Relaxed surfaces of ScTa2C3 (Immm)

Miller indices refer to the conventional cell with roughly a = 3.2 Å, b = 9.6 Å, c = 4.5 Å. A slab's termination, or an adsorbate's site, needn't be the most stable one. Unless it was free, the lattice is the bulk crystal's, which may come from another functional.

A (001) slab (12 C, 4 Sc and 8 Ta atoms), relaxed in r2SCAN:
24
Lattice="3.1799 0 0 0 9.579 0 0 0 21.6267" pbc="T T F"
Sc 0 0 7.381
C 1.59 1.702 7.443
C 1.59 4.79 7.415
C 1.59 7.877 7.443
Ta 0 3.21 7.622
Ta 0 6.369 7.622
C 0 0 9.634
Ta 1.59 1.541 9.699
C 0 3.147 9.683
Sc 1.59 4.79 9.739
C 0 6.432 9.683
Ta 1.59 8.038 9.699
Sc 0 0 11.888
C 1.59 1.642 11.943
Ta 0 3.248 11.928
Ta 0 6.331 11.928
C 1.59 7.937 11.943
C 1.59 4.79 11.992
Ta 1.59 1.58 14.005
Ta 1.59 7.999 14.005
C 0 0 14.212
C 0 3.088 14.184
Sc 1.59 4.79 14.245
C 0 6.491 14.184

A (001) slab with H added as an adsorbate (24 C, 1 H, 8 Sc and 16 Ta atoms), relaxed in r2SCAN with the first 24 atoms held:
49
Lattice="6.3599 0 0 0 9.579 0 0 0 21.6267" pbc="T T F"
Sc 0 0 6.131
Sc 3.18 0 6.131
C 1.59 1.702 6.193
C 4.77 1.702 6.193
C 1.59 4.79 6.165
C 4.77 4.79 6.165
C 1.59 7.877 6.193
C 4.77 7.877 6.193
Ta 0 3.21 6.372
Ta 3.18 3.21 6.372
Ta 0 6.369 6.372
Ta 3.18 6.369 6.372
C 0 0 8.384
C 3.18 0 8.384
Ta 1.59 1.541 8.449
Ta 4.77 1.541 8.449
C 0 3.147 8.433
C 3.18 3.147 8.433
C 0 6.432 8.433
C 3.18 6.432 8.433
Ta 1.59 8.038 8.449
Ta 4.77 8.038 8.449
Sc 1.59 4.79 8.489
Sc 4.77 4.79 8.489
Sc 0 0.002 10.639
Sc 3.18 0.008 10.633
C 1.59 1.645 10.695
C 4.77 1.645 10.695
Ta 0 3.247 10.666
Ta 3.18 3.241 10.66
C 1.59 4.795 10.745
C 4.77 4.795 10.745
Ta 0 6.329 10.658
Ta 3.18 6.336 10.673
C 1.591 7.941 10.708
C 4.769 7.941 10.708
Ta 1.585 1.591 12.752
Ta 4.775 1.591 12.752
Ta 1.621 8.039 12.754
Ta 4.739 8.039 12.754
C 0 3.093 12.934
C 3.18 3.1 12.935
C 3.18 6.506 12.932
C 0 0.016 12.959
C 3.18 0.007 12.967
Sc 1.614 4.766 12.971
Sc 4.746 4.766 12.971
C 0 6.504 13.023
H 0 5.937 13.998
